Relaxed surfaces of Li6Nb4Mn5H30 (I-4)

Miller indices refer to the conventional cell with roughly a = 9.8 Å, c = 6.2 Å. A slab's termination, or an adsorbate's site, needn't be the most stable one. Unless it was free, the lattice is the bulk crystal's, which may come from another functional.

A (211) slab (90 H, 18 Li, 15 Mn and 12 Nb atoms), relaxed in r2SCAN with the first 45 atoms held:
135
Lattice="7.5757 0 0 3.7635 10.9487 0 0 0 24.0188" pbc="T T F"
H 5.722 3.203 10.981
H 3.725 4.416 10.984
H 5.706 5.521 10.964
Nb 7.579 4.341 11.138
H 1.899 5.444 11.132
Nb 3.795 6.547 11.124
H 7.516 6.502 11.135
H 5.763 7.494 11.126
H 9.412 7.728 11.12
H 5.693 9.734 11.131
Li 0 0 11.156
H 3.587 0.007 11.165
H 5.546 1.134 11.184
H 1.916 1.199 11.202
Nb 3.775 2.221 11.187
H 7.576 2.278 11.247
H 2.008 3.422 11.163
H 3.806 8.624 11.177
Nb 7.529 8.789 11.175
H 9.349 9.877 11.214
Mn 5.058 4.363 11.841
Mn 8.822 6.572 12.049
Mn 4.855 0.029 12.126
Mn 1.334 2.367 12.137
Mn 5.126 8.581 12.094
H 4.468 3.251 12.838
H 6.343 4.38 12.808
H 4.413 5.449 12.831
Li 10.132 8.832 12.818
Li 2.376 0.018 12.903
Li 6.305 2.195 12.943
H 2.587 6.584 12.916
H 6.212 0.077 12.982
H 0.678 1.201 13.028
H 4.264 1.183 13.045
H 2.643 2.319 13.041
H 8.2 3.461 13.046
Li 2.621 4.438 13.035
H 8.199 5.475 13.026
Li 6.279 6.442 13.015
H 4.439 7.492 13.029
H 8.169 7.7 12.967
H 4.458 9.762 12.951
H 8.018 9.795 12.995
H 6.386 8.655 13.055
H 0.669 1.101 7.12
H 4.459 9.808 7.13
H 10.073 10.938 7.148
H 8.251 3.188 7.319
H 2.423 6.544 7.294
H 8.223 9.902 7.336
H 4.444 1.077 7.354
H 2.523 2.184 7.401
H 4.45 3.299 7.39
H 6.343 4.246 7.545
H 8.25 5.362 7.548
H 4.301 5.449 7.565
H 4.284 7.694 7.557
H 8.219 7.737 7.587
H 6.297 8.842 7.606
Nb 6.382 2.142 7.724
Li 6.265 6.605 7.709
Nb 6.356 10.94 7.748
Nb 2.48 4.372 7.791
Nb 10.046 8.748 7.764
Mn 3.804 10.927 8.085
Mn 3.813 2.171 8.349
Mn 7.668 4.17 8.459
Mn 3.563 6.572 8.457
Mn 7.634 8.935 8.49
H 10.813 9.792 9.141
H 5.071 10.931 9.138
H 6.947 1.044 9.157
Li 5.119 4.467 9.216
H 3.107 1.046 9.309
H 5.178 2.125 9.254
H 6.953 3.005 9.348
H 3.201 3.359 9.292
Li 8.648 6.574 9.315
H 8.991 4.15 9.392
H 7.023 5.328 9.367
H 2.899 5.405 9.363
H 4.893 6.598 9.362
H 2.907 7.734 9.372
H 6.987 7.794 9.421
Li 5.05 8.716 9.35
H 8.996 8.949 9.381
H 6.933 10.092 9.391
Li 5.162 0.041 9.512
Li 1.244 2.049 9.496
H 7.046 0.915 14.643
H 10.742 9.917 14.621
H 3.173 1.207 14.7
H 5.009 2.103 14.728
H 6.942 3.214 14.734
H 3.199 7.588 14.66
H 7.069 7.861 14.701
H 8.756 8.785 14.65
H 6.941 9.797 14.68
H 4.95 10.938 14.668
H 3.036 3.277 14.814
H 8.507 4.407 14.77
H 3.018 5.528 14.783
H 6.938 5.552 14.774
H 5.011 6.645 14.783
Nb 5.055 0.012 14.854
Nb 1.21 2.2 14.916
Nb 8.783 6.592 14.947
Nb 5.052 8.758 14.864
Li 5.015 4.384 15.06
Mn 2.521 0.015 15.516
Mn 10.097 8.76 15.487
Mn 6.356 1.988 15.572
Mn 2.261 4.404 15.63
Mn 6.365 6.783 15.609
H 3.819 0.002 16.503
H 1.929 1.168 16.509
Li 3.85 2.362 16.493
H 5.72 3.121 16.542
Li 7.283 4.378 16.527
Li 3.863 6.413 16.504
H 9.524 7.618 16.507
H 3.809 8.788 16.484
H 5.61 9.887 16.525
H 9.417 9.852 16.483
H 5.676 0.944 16.592
H 7.629 2.005 16.573
H 1.637 3.263 16.601
H 3.543 4.401 16.619
H 9.211 5.531 16.618
H 5.739 5.657 16.592
H 7.642 6.784 16.609
H 5.662 7.841 16.605
Li 7.568 8.855 16.601
Li 3.777 10.888 16.574

A (101) slab (60 H, 12 Li, 10 Mn and 8 Nb atoms), relaxed in r2SCAN with the first 35 atoms held:
90
Lattice="7.5757 0 0 1.2707 7.4684 0 0 0 26.2896" pbc="T T F"
H 0.542 3.119 11.167
H 6.898 1.443 11.398
H 3.312 1.465 11.41
H 3.718 5.097 11.518
Li 7.602 5.232 11.625
Mn 5.059 4.271 11.781
H 6.931 7.165 11.929
H 3.3 7.166 11.997
Nb 2.51 3.393 12.073
H 6.365 3.416 12.114
H 1.364 1.725 12.487
H 5.682 5.524 12.547
Li 5.2 1.667 12.566
H 1.892 5.344 12.629
Mn 2.721 0.919 12.781
Li 0 0 13.09
H 3.989 0.006 13.081
H 8.175 3.536 13.101
H 4.406 3.72 13.126
Li 3.684 5.833 13.537
H 3.321 2.095 13.661
H 6.881 2.062 13.705
H 7.538 5.633 13.658
Mn 1.247 4.713 13.956
H 1.99 0.366 14.099
H 2.58 3.877 14.153
Nb 6.301 4.046 14.18
H 5.646 0.329 14.26
H 5.681 6.127 14.469
Li 1.207 2.205 14.633
H 4.954 2.483 14.734
H 1.837 5.989 14.731
Mn 6.213 1.585 15.084
H 4.297 4.336 15.052
Nb 3.81 0.644 15.152
H 3.104 0.272 7.526
H 2.998 5.91 7.841
Li 2.129 1.933 8.098
Li 4.802 0.332 8.299
H 1.126 0.382 8.485
H 1.881 4.207 8.454
H 5.298 3.04 8.602
Mn 3.714 7.005 8.849
H 5.041 6.109 8.851
H 0.501 2.486 8.984
H 6.791 0.786 9.073
Nb 1.428 6.172 9.122
Li 3.886 4.437 9.174
H 7.451 4.548 9.389
H 3.036 0.806 9.581
H 6.882 6.498 9.735
Mn 1.161 3.689 9.826
H 2.49 2.816 10.049
Nb 6.376 2.806 10.085
H 3.047 6.311 10.139
H 4.906 1.22 10.234
H 5.718 4.839 10.435
Mn 6.182 0.308 10.5
Li 1.261 1.09 10.552
H 1.81 4.966 10.593
H 4.438 3.066 10.928
H 1.24 6.924 10.86
Nb 5.031 6.868 10.921
H 7.547 0.661 15.299
H 8.144 4.199 15.296
H 3.197 2.675 15.538
H 3.707 6.469 15.556
Mn 4.983 5.55 15.753
Li 7.515 6.331 15.806
H 6.92 2.736 15.938
H 1.832 0.881 16.063
H 6.287 4.692 16.138
Nb 2.553 4.646 16.288
H 5.699 0.994 16.481
H 2.115 6.774 16.53
H 5.635 6.748 16.622
Mn 2.507 2.112 16.841
H 1.207 3.034 16.752
Li 4.965 3.047 16.798
Nb 0.209 1.066 17.185
H 3.781 1.214 17.225
H 4.404 4.984 17.152
H 8.343 5.063 17.159
H 3.198 3.319 17.693
Mn 1.495 6.32 17.878
Li 4 7.03 17.857
H 7.68 7.154 17.888
H 1.864 1.572 18.239
H 2.783 5.388 18.183
H 2.091 7.46 18.868

A (110) slab (60 H, 12 Li, 10 Mn and 8 Nb atoms), relaxed in r2SCAN with the first 38 atoms held:
90
Lattice="6.2054 0 0 3.1027 6.9112 0 0 0 29.2944" pbc="T T F"
H 4.562 6.909 11.719
H 4.603 2.155 12.075
H 1.51 2.005 12.205
Nb 6.163 5.534 12.241
Li 3.057 5.567 12.37
H 2.924 0.719 12.838
Mn 4.512 0.734 12.773
H 4.706 3.991 12.841
H 6.115 0.721 12.855
H 7.798 4.121 12.99
H 7.658 6.217 13.512
Nb 3.146 2.754 13.618
H 4.767 6.164 13.627
Li 6.251 2.625 13.652
H 4.541 1.368 14.248
H 1.65 1.484 14.301
Mn 4.796 4.689 14.262
H 3.193 4.77 14.274
H 6.384 4.754 14.277
Li 0 0 14.995
Li 3.103 0 14.995
H 4.746 3.277 14.993
H 1.644 3.635 14.997
H 6.296 2.141 15.716
Mn 1.693 2.222 15.729
H 3.281 2.157 15.714
H 4.753 5.427 15.689
H 7.644 5.543 15.743
Li 3.149 4.286 16.339
H 1.664 0.748 16.363
Nb 6.248 4.157 16.373
H 4.555 0.694 16.479
H 4.696 2.791 17.001
H 3.012 6.19 17.136
H 1.603 2.921 17.15
H 6.027 6.193 17.153
Mn 7.615 6.178 17.218
Li 6.159 1.344 17.62
H 4.596 1.231 7.57
H 4.549 3.558 8.07
Li 8.996 6.892 8.243
H 8.243 4.789 8.307
Li 3.002 0.359 8.389
H 6.261 2.093 8.736
H 4.489 5.59 8.736
H 3.054 2.205 8.874
Mn 4.665 2.157 8.95
Li 6.348 4.139 9.233
H 1.471 0.736 9.582
H 4.563 0.726 9.631
Nb 3.278 4.119 9.551
H 1.578 2.87 10.058
H 6.134 6.133 10.175
H 2.935 6.228 10.227
H 4.88 3.016 10.256
Mn 4.532 6.195 10.269
Li 3.015 1.375 10.82
Nb 6.135 1.408 10.818
H 7.747 4.898 10.844
H 4.583 4.773 10.995
H 7.64 6.868 11.393
H 3.143 3.448 11.501
H 6.157 3.467 11.595
Mn 7.741 3.466 11.554
H 4.673 4.887 17.747
Nb 3.082 1.359 17.78
H 7.682 4.756 17.899
H 4.603 6.897 18.245
Mn 4.659 3.456 18.439
H 6.282 3.413 18.468
H 3.073 3.484 18.46
H 7.674 6.91 18.63
H 1.472 2.199 18.972
H 4.623 2.058 19.233
Nb 3.093 5.544 19.228
Li 6.176 5.68 19.427
Mn 1.442 0.74 19.637
H 7.777 4.022 19.593
H 6.055 0.694 19.746
H 3.043 0.77 19.798
H 4.767 4.172 19.871
Nb 6.432 2.835 20.344
H 4.539 6.228 20.418
H 7.855 6.149 20.492
Li 3.108 2.582 20.701
Mn 7.837 4.616 21.027
H 1.382 1.374 21.134
H 3.247 4.628 21.059
H 6.229 4.654 21.298
H 1.589 3.225 21.866

A (112) slab (120 H, 24 Li, 20 Mn and 16 Nb atoms), relaxed in r2SCAN with the first 79 atoms held:
180
Lattice="7.5757 0 0 0 13.8225 0 0 0 28.342" pbc="T T F"
H 3.108 13.075 11.719
Mn 3.992 7.645 11.837
H 3.718 4.121 11.915
Nb 7.572 11.069 11.946
Li 0.026 4.286 11.963
H 3.851 10.902 11.986
H 4.469 2.005 12.161
H 4.592 9.066 12.205
H 0.542 2.157 12.34
H 0.576 9.052 12.258
H 4.933 13.82 12.314
Li 1.271 0 12.471
Mn 5.059 3.456 12.471
Li 1.271 6.911 12.471
H 5.26 6.913 12.46
H 5.568 11.668 12.643
H 5.682 4.906 12.706
H 1.892 4.77 12.849
Mn 6.242 13.089 12.847
H 1.853 11.665 12.928
Nb 2.51 2.754 13.075
H 6.365 2.791 13.103
Li 2.478 9.536 13.064
H 6.224 9.832 13.051
H 3.312 0.719 13.192
H 6.898 0.694 13.189
H 3.261 7.632 13.266
H 6.917 7.659 13.429
Li 3.684 5.567 13.505
H 0 12.455 13.478
Nb 3.801 12.445 13.56
H 7.538 5.427 13.692
Mn 7.484 9.134 13.715
H 4.441 10.367 13.848
H 4.406 3.456 13.925
H 0.599 3.277 13.972
H 0.596 10.546 13.97
H 1.364 1.368 14.09
Nb 5.081 8.289 14.135
Li 5.2 1.344 14.185
Mn 1.247 4.689 14.316
H 5.681 6.193 14.255
H 1.228 8.395 14.261
H 5.66 13.101 14.343
H 2.029 13.128 14.404
H 1.837 6.164 14.55
Mn 2.721 0.734 14.667
H 2.448 11.032 14.746
H 2.58 3.991 14.816
Nb 6.301 4.157 14.777
Li 6.331 11.197 14.793
H 3.321 2.155 15.036
H 3.198 8.917 14.992
H 6.881 2.141 15.089
H 3.662 6.909 15.144
H 6.847 9.069 15.17
Li 0 0 15.302
H 3.989 0.002 15.291
Li 0 6.911 15.302
Mn 3.788 10.367 15.302
H 4.297 4.757 15.474
H 4.411 11.817 15.536
Mn 4.971 6.178 15.678
H 0.621 11.682 15.68
H 0.583 4.754 15.759
Li 1.207 2.625 15.894
H 4.954 2.921 15.882
Nb 1.239 9.665 15.905
H 5.094 9.702 15.934
H 2.041 7.63 16.023
H 5.627 7.605 16.019
H 1.99 0.721 16.096
H 5.646 0.748 16.26
H 6.305 5.543 16.308
Li 2.414 12.479 16.335
Nb 2.53 5.534 16.391
Mn 6.213 2.222 16.546
H 6.267 12.339 16.523
H 3.17 3.456 16.679
H 1.117 9.736 7.405
H 1.783 7.636 7.685
H 2.372 5.341 7.888
H 3.047 3.262 8.237
Mn 2.354 9.051 8.21
H 6.959 10.247 8.3
H 3.042 10.502 8.445
H 0.56 6.097 8.481
Mn 3.595 4.702 8.739
H 3.728 8.341 8.697
Nb 0.147 8.404 8.666
H 4.277 6.163 8.925
Li 1.192 11.074 9.107
Nb 1.386 4.174 9.215
H 5.051 11.026 9.189
H 4.951 3.998 9.263
H 6.179 6.859 9.286
H 1.856 2.071 9.416
H 5.648 8.899 9.371
Li 2.565 6.908 9.546
H 6.809 4.68 9.61
H 1.759 9.033 9.644
Mn 6.347 10.265 9.812
Mn 7.43 6.107 9.941
H 7.035 11.711 9.939
H 5.273 0.965 10.046
H 3.185 11.773 10.013
Li 2.299 0.01 10.053
Li 3.86 2.596 10.116
H 7.455 2.769 10.171
H 3.035 4.741 10.186
Nb 3.84 9.69 10.171
H 0.593 7.527 10.311
H 0.081 9.487 10.33
H 4.642 7.583 10.387
H 0.535 0.7 10.555
H 1.227 5.494 10.595
Nb 5.079 5.524 10.628
Li 5.1 12.438 10.586
H 1.238 12.357 10.846
Mn 1.171 2.143 10.886
H 5.746 3.432 11.026
H 1.813 3.622 11.061
H 1.864 10.243 11.107
H 2.653 8.281 11.24
H 5.686 10.354 11.241
H 2.519 1.446 11.42
Li 6.438 8.208 11.393
H 6.875 13.172 11.377
Nb 6.407 1.422 11.456
H 3.295 6.23 11.541
H 6.904 6.165 11.456
Mn 2.528 11.635 11.483
H 3.136 10.375 16.764
H 6.92 3.615 16.893
H 7.566 8.255 16.875
H 6.808 10.127 16.895
Nb 3.826 1.408 17.021
H 4.431 13.168 17.043
H 7.537 1.469 17.098
H 0.647 6.131 17.17
H 4.435 6.208 17.207
Li 3.775 8.309 17.157
Mn 7.52 11.52 17.155
Mn 1.327 7.555 17.395
H 0.551 13.034 17.405
H 1.144 4.153 17.522
Nb 5.021 11.186 17.489
Li 4.98 4.172 17.732
Li 6.493 6.892 17.727
H 1.891 1.967 17.828
H 1.294 10.924 17.756
H 1.941 8.971 17.853
H 2.357 13.765 17.948
H 5.655 2.184 18.045
Mn 2.46 3.439 18.047
H 2.582 6.881 18.143
H 3.17 4.857 18.346
H 3.106 11.612 18.343
Li 6.185 0.031 18.387
H 4.965 9.561 18.396
Mn 3.737 13.078 18.466
H 0.777 0.639 18.719
Nb 0.155 2.666 18.693
H 3.747 2.737 18.737
Li 0.179 9.451 18.694
H 6.914 11.518 18.666
H 4.369 0.687 18.873
H 0.53 7.505 18.873
Li 1.305 5.587 19.104
H 5.021 12.362 19.136
Nb 1.278 12.694 19.13
H 6.939 4.233 19.326
H 1.817 3.578 19.536
H 6.434 1.537 19.804
Li 2.723 1.416 19.956
H 3.101 13.082 19.96
H 7.095 13.117 20.11
Mn 0.225 0.757 20.2
H 0.871 2.197 20.577
H 1.474 13.778 20.881
